Relaxed surfaces of AlSc3Mg4 (P4mm)

Miller indices refer to the conventional cell with roughly a = 3.5 Å, c = 14.4 Å. A slab's termination, or an adsorbate's site, needn't be the most stable one. Unless it was free, the lattice is the bulk crystal's, which may come from another functional.

A (110) slab with AlMg6Sc beyond the crystal's formula (5 Al, 22 Mg and 13 Sc atoms, net moment 3.8 μB), relaxed in r2SCAN:
40
Lattice="4.9007 0 0 0 14.6052 0 0 0 24.7014" pbc="T T F"
Al 2.45 0.036 7.335
Mg 0 9.273 7.316
Mg 2.45 3.583 7.416
Mg 2.45 7.395 7.42
Sc 0 1.576 7.546
Mg 0 5.43 7.535
Mg 2.45 11.014 7.481
Sc 0 13.089 7.595
Mg 0 7.386 9.831
Sc 2.45 1.713 9.882
Mg 0 3.577 9.869
Sc 2.45 5.407 9.865
Mg 2.45 9.159 9.9
Mg 0 10.964 9.863
Sc 2.45 12.963 9.908
Al 0 0.076 10.02
Al 2.45 0.103 12.351
Sc 0 1.795 12.351
Mg 2.45 3.593 12.351
Sc 0 5.418 12.351
Mg 2.45 7.342 12.351
Mg 0 9.167 12.351
Mg 2.45 10.967 12.351
Sc 0 12.945 12.351
Al 0 0.076 14.681
Sc 2.45 1.713 14.819
Mg 0 3.577 14.833
Sc 2.45 5.407 14.837
Mg 2.45 9.159 14.802
Mg 0 10.964 14.838
Sc 2.45 12.963 14.793
Mg 0 7.386 14.871
Sc 0 13.089 17.106
Sc 0 1.576 17.155
Mg 0 5.43 17.167
Mg 2.45 11.014 17.22
Mg 2.45 3.583 17.285
Mg 2.45 7.395 17.282
Al 2.45 0.036 17.367
Mg 0 9.273 17.386

A (110) slab with Al2Mg12Sc2 beyond the crystal's formula (5 Al, 24 Mg and 11 Sc atoms, net moment 0.5 μB), relaxed in r2SCAN:
40
Lattice="4.9007 0 0 0 14.6052 0 0 0 24.7014" pbc="T T F"
Mg 0 9.235 7.306
Mg 2.45 3.566 7.409
Mg 2.45 7.413 7.401
Mg 2.45 11.025 7.422
Al 2.45 14.581 7.406
Mg 0 5.436 7.537
Mg 0 13.012 7.498
Sc 0 1.545 7.628
Mg 0 7.415 9.83
Mg 0 11.007 9.835
Sc 2.45 1.701 9.908
Mg 0 3.597 9.887
Sc 2.45 5.439 9.854
Mg 2.45 9.208 9.865
Sc 2.45 12.976 9.887
Al 0 0.025 10.02
Al 2.45 0.074 12.351
Sc 0 1.797 12.351
Mg 2.45 3.617 12.351
Sc 0 5.454 12.351
Mg 2.45 7.392 12.351
Mg 0 9.213 12.351
Mg 2.45 10.989 12.351
Sc 0 12.929 12.351
Al 0 0.025 14.682
Sc 2.45 1.701 14.793
Mg 0 3.597 14.815
Sc 2.45 5.439 14.848
Mg 2.45 9.208 14.837
Sc 2.45 12.976 14.815
Mg 0 7.415 14.871
Mg 0 11.007 14.867
Sc 0 1.545 17.074
Mg 0 5.436 17.164
Mg 0 13.012 17.204
Mg 2.45 3.566 17.292
Mg 2.45 7.413 17.3
Mg 2.45 11.025 17.28
Al 2.45 14.581 17.296
Mg 0 9.235 17.395

A (110) slab with Mg10Sc6 beyond the crystal's formula (3 Al, 22 Mg and 15 Sc atoms, net moment 7.9 μB), relaxed in r2SCAN:
40
Lattice="4.9007 0 0 0 14.6052 0 0 0 24.7014" pbc="T T F"
Mg 2.45 0.021 7.161
Mg 2.45 3.577 7.279
Mg 2.45 7.427 7.41
Mg 0 9.205 7.371
Sc 0 5.416 7.502
Mg 2.45 10.979 7.49
Sc 0 1.761 7.562
Sc 0 12.949 7.681
Sc 2.45 1.735 9.815
Sc 2.45 5.396 9.789
Al 0 0.119 9.928
Mg 0 3.586 9.932
Mg 0 7.372 9.861
Mg 2.45 9.152 9.927
Mg 0 10.941 9.946
Sc 2.45 12.999 9.908
Al 2.45 0.154 12.351
Sc 0 1.753 12.351
Mg 2.45 3.579 12.351
Sc 0 5.424 12.351
Mg 2.45 7.314 12.351
Mg 0 9.118 12.351
Mg 2.45 10.978 12.351
Sc 0 13.016 12.351
Al 0 0.119 14.773
Mg 0 3.586 14.77
Mg 0 7.372 14.841
Mg 2.45 9.152 14.775
Mg 0 10.941 14.755
Sc 2.45 12.999 14.794
Sc 2.45 1.735 14.887
Sc 2.45 5.396 14.913
Sc 0 12.949 17.02
Sc 0 1.761 17.139
Sc 0 5.416 17.2
Mg 2.45 10.979 17.212
Mg 2.45 7.427 17.292
Mg 0 9.205 17.331
Mg 2.45 3.577 17.422
Mg 2.45 0.021 17.54

A (110) slab (5 Al, 20 Mg and 15 Sc atoms, net moment 7.2 μB), relaxed in r2SCAN:
40
Lattice="4.9007 0 0 0 14.6052 0 0 0 24.7014" pbc="T T F"
Mg 0 9.222 7.3
Al 2.45 0.044 7.405
Mg 2.45 3.511 7.352
Mg 2.45 7.44 7.399
Sc 0 1.597 7.507
Sc 0 5.412 7.478
Mg 2.45 11.001 7.51
Sc 0 13.07 7.597
Sc 2.45 5.416 9.782
Mg 0 7.392 9.837
Sc 2.45 1.748 9.89
Mg 0 3.574 9.876
Mg 2.45 9.166 9.934
Mg 0 10.958 9.871
Sc 2.45 12.977 9.925
Al 0 0.1 9.994
Al 2.45 0.114 12.351
Sc 0 1.776 12.351
Mg 2.45 3.622 12.351
Sc 0 5.421 12.351
Mg 2.45 7.318 12.351
Mg 0 9.154 12.351
Mg 2.45 10.98 12.351
Sc 0 12.969 12.351
Al 0 0.1 14.707
Sc 2.45 1.748 14.812
Mg 0 3.574 14.825
Mg 2.45 9.166 14.768
Mg 0 10.958 14.831
Sc 2.45 12.977 14.776
Sc 2.45 5.416 14.92
Mg 0 7.392 14.865
Sc 0 13.07 17.104
Sc 0 1.597 17.195
Sc 0 5.412 17.223
Mg 2.45 11.001 17.191
Al 2.45 0.044 17.297
Mg 2.45 3.511 17.35
Mg 2.45 7.44 17.303
Mg 0 9.222 17.402

A (110) slab with Al2Mg14 beyond the crystal's formula (5 Al, 26 Mg and 9 Sc atoms, net moment 1.3 μB), relaxed in r2SCAN:
40
Lattice="4.9007 0 0 0 14.6052 0 0 0 24.7014" pbc="T T F"
Mg 0 9.246 7.331
Mg 2.45 7.419 7.393
Mg 2.45 11.048 7.413
Mg 0 1.553 7.478
Mg 2.45 3.561 7.48
Mg 0 12.978 7.54
Mg 0 5.519 7.57
Al 2.45 14.584 7.577
Mg 0 3.541 9.807
Sc 2.45 1.692 9.917
Sc 2.45 5.446 9.867
Mg 0 7.436 9.866
Mg 2.45 9.217 9.854
Mg 0 10.99 9.863
Sc 2.45 12.946 9.944
Al 0 0.051 9.969
Al 2.45 0.081 12.351
Sc 0 1.77 12.351
Mg 2.45 3.591 12.351
Sc 0 5.415 12.351
Mg 2.45 7.382 12.351
Mg 0 9.207 12.351
Mg 2.45 10.97 12.351
Sc 0 12.948 12.351
Al 0 0.051 14.733
Sc 2.45 1.692 14.784
Sc 2.45 5.446 14.834
Mg 0 7.436 14.835
Mg 2.45 9.217 14.847
Mg 0 10.99 14.839
Sc 2.45 12.946 14.757
Mg 0 3.541 14.894
Mg 0 5.519 17.131
Al 2.45 14.584 17.124
Mg 0 1.553 17.224
Mg 2.45 3.561 17.222
Mg 0 12.978 17.161
Mg 2.45 7.419 17.309
Mg 2.45 11.048 17.289
Mg 0 9.246 17.37

A (110) slab with Mg8Sc8 beyond the crystal's formula (3 Al, 20 Mg and 17 Sc atoms, net moment 1.3 μB), relaxed in r2SCAN:
40
Lattice="4.9007 0 0 0 14.6052 0 0 0 24.7014" pbc="T T F"
Sc 2.45 14.601 7.066
Mg 2.45 3.531 7.272
Mg 2.45 7.437 7.377
Mg 0 9.226 7.36
Mg 2.45 11.023 7.417
Sc 0 5.424 7.491
Sc 0 1.749 7.604
Sc 0 12.93 7.673
Sc 2.45 1.729 9.827
Sc 2.45 5.407 9.76
Al 0 0.097 9.92
Mg 0 3.603 9.948
Mg 0 7.38 9.85
Mg 2.45 9.182 9.881
Sc 2.45 12.999 9.906
Mg 0 10.937 9.961
Al 2.45 0.127 12.351
Sc 0 1.726 12.351
Mg 2.45 3.6 12.351
Sc 0 5.442 12.351
Mg 2.45 7.332 12.351
Mg 0 9.113 12.351
Mg 2.45 10.965 12.351
Sc 0 13.001 12.351
Mg 0 10.937 14.74
Al 0 0.097 14.782
Mg 0 3.603 14.754
Mg 2.45 9.182 14.82
Sc 2.45 12.999 14.796
Sc 2.45 1.729 14.874
Sc 2.45 5.407 14.941
Mg 0 7.38 14.851
Sc 0 12.93 17.029
Sc 0 1.749 17.097
Sc 0 5.424 17.211
Mg 2.45 7.437 17.325
Mg 0 9.226 17.342
Mg 2.45 11.023 17.285
Mg 2.45 3.531 17.43
Sc 2.45 14.601 17.636

A (110) slab with Al3Mg2Sc3 beyond the crystal's formula (7 Al, 18 Mg and 15 Sc atoms, net moment 4.5 μB), relaxed in r2SCAN:
40
Lattice="4.9007 0 0 0 14.6052 0 0 0 24.7014" pbc="T T F"
Mg 0 9.218 7.269
Al 2.45 0.154 7.427
Sc 0 1.772 7.408
Sc 0 5.188 7.379
Mg 2.45 7.406 7.437
Al 2.45 3.452 7.542
Mg 2.45 11.005 7.545
Sc 0 13.139 7.571
Mg 0 7.332 9.744
Sc 2.45 5.383 9.79
Mg 0 10.966 9.846
Al 0 0.146 9.941
Mg 0 3.57 9.913
Mg 2.45 9.137 9.949
Sc 2.45 13.004 9.922
Sc 2.45 1.761 9.954
Al 2.45 0.114 12.351
Sc 0 1.779 12.351
Mg 2.45 3.643 12.351
Sc 0 5.424 12.351
Mg 2.45 7.288 12.351
Mg 0 9.104 12.351
Mg 2.45 10.987 12.351
Sc 0 12.998 12.351
Sc 2.45 1.761 14.747
Al 0 0.146 14.76
Mg 0 3.57 14.788
Mg 2.45 9.137 14.752
Sc 2.45 13.004 14.779
Sc 2.45 5.383 14.912
Mg 0 10.966 14.855
Mg 0 7.332 14.958
Sc 0 13.139 17.13
Al 2.45 3.452 17.159
Mg 2.45 11.005 17.156
Al 2.45 0.154 17.275
Sc 0 1.772 17.294
Sc 0 5.188 17.322
Mg 2.45 7.406 17.265
Mg 0 9.218 17.432
